Relaxed surfaces of AlGa2Ni3 (Cmmm)

Miller indices refer to the conventional cell with roughly a = 4.1 Å, b = 12.2 Å, c = 2.9 Å. A slab's termination, or an adsorbate's site, needn't be the most stable one. Unless it was free, the lattice is the bulk crystal's, which may come from another functional.

A (010) slab (2 Al, 4 Ga and 6 Ni atoms), relaxed in RPBE:
12
Lattice="2.9537 0 0 0 4.1372 0 0 0 24.3227" pbc="T T F"
Ga 0 2.069 6.859
Ni 1.477 0 7.078
Al 0 0 9.032
Ni 1.477 2.069 9.09
Ni 1.477 0 11.119
Ga 0 2.069 11.106
Ga 0 0 13.217
Ni 1.477 2.069 13.204
Ni 1.477 0 15.232
Al 0 2.069 15.291
Ni 1.477 2.069 17.245
Ga 0 0 17.464

A (010) slab with CO added as an adsorbate (4 Al, 1 C, 8 Ga, 12 Ni and 1 O atoms), relaxed in RPBE with the first 16 atoms held:
26
Lattice="2.9537 4.1372 0 -2.9537 4.1372 0 0 0 24.3227" pbc="T T F"
Ga 0 2.069 5.609
Ga 0 6.206 5.609
Ni -1.477 4.137 5.828
Ni 1.477 4.137 5.828
Al 0 0 7.782
Ni -1.477 2.069 7.84
Ni 1.477 2.069 7.84
Al 0 4.137 7.782
Ga 0 2.069 9.856
Ni -1.477 4.137 9.869
Ni 1.477 4.137 9.869
Ga 0 6.206 9.856
Ga 0 0 11.967
Ni -1.477 2.069 11.954
Ni 1.477 2.069 11.954
Ga 0 4.137 11.967
Al -0.032 2.068 14.038
Ni -1.476 4.14 14
Ni 1.477 4.133 13.999
Al 0.033 6.205 14.037
Ni -1.475 6.205 15.931
Ga -2.953 4.137 16.107
Ga 0.002 4.137 16.107
Ni -1.475 2.07 16.338
C -1.477 2.07 18.122
O 1.475 6.207 19.279

A (010) slab with CO added as an adsorbate (4 Al, 1 C, 8 Ga, 12 Ni and 1 O atoms), relaxed in RPBE with the first 16 atoms held:
26
Lattice="2.9537 4.1372 0 -2.9537 4.1372 0 0 0 24.3227" pbc="T T F"
Ga 0 2.069 5.609
Ga 0 6.206 5.609
Ni -1.477 4.137 5.828
Ni 1.477 4.137 5.828
Al 0 0 7.782
Ni -1.477 2.069 7.84
Ni 1.477 2.069 7.84
Al 0 4.137 7.782
Ga 0 2.069 9.856
Ni -1.477 4.137 9.869
Ni 1.477 4.137 9.869
Ga 0 6.206 9.856
Ga 0 0 11.967
Ni -1.477 2.069 11.954
Ni 1.477 2.069 11.954
Ga 0 4.137 11.967
Al 0 2.069 13.993
Al 0 6.205 14.011
Ni -1.477 4.137 14.054
Ni 1.477 4.137 14.054
Ga 0 4.372 16.118
Ga 0 8.037 16.119
Ni -1.257 2.066 16.155
Ni 1.257 2.066 16.155
C 0 2.068 17.624
O 0 2.07 18.802
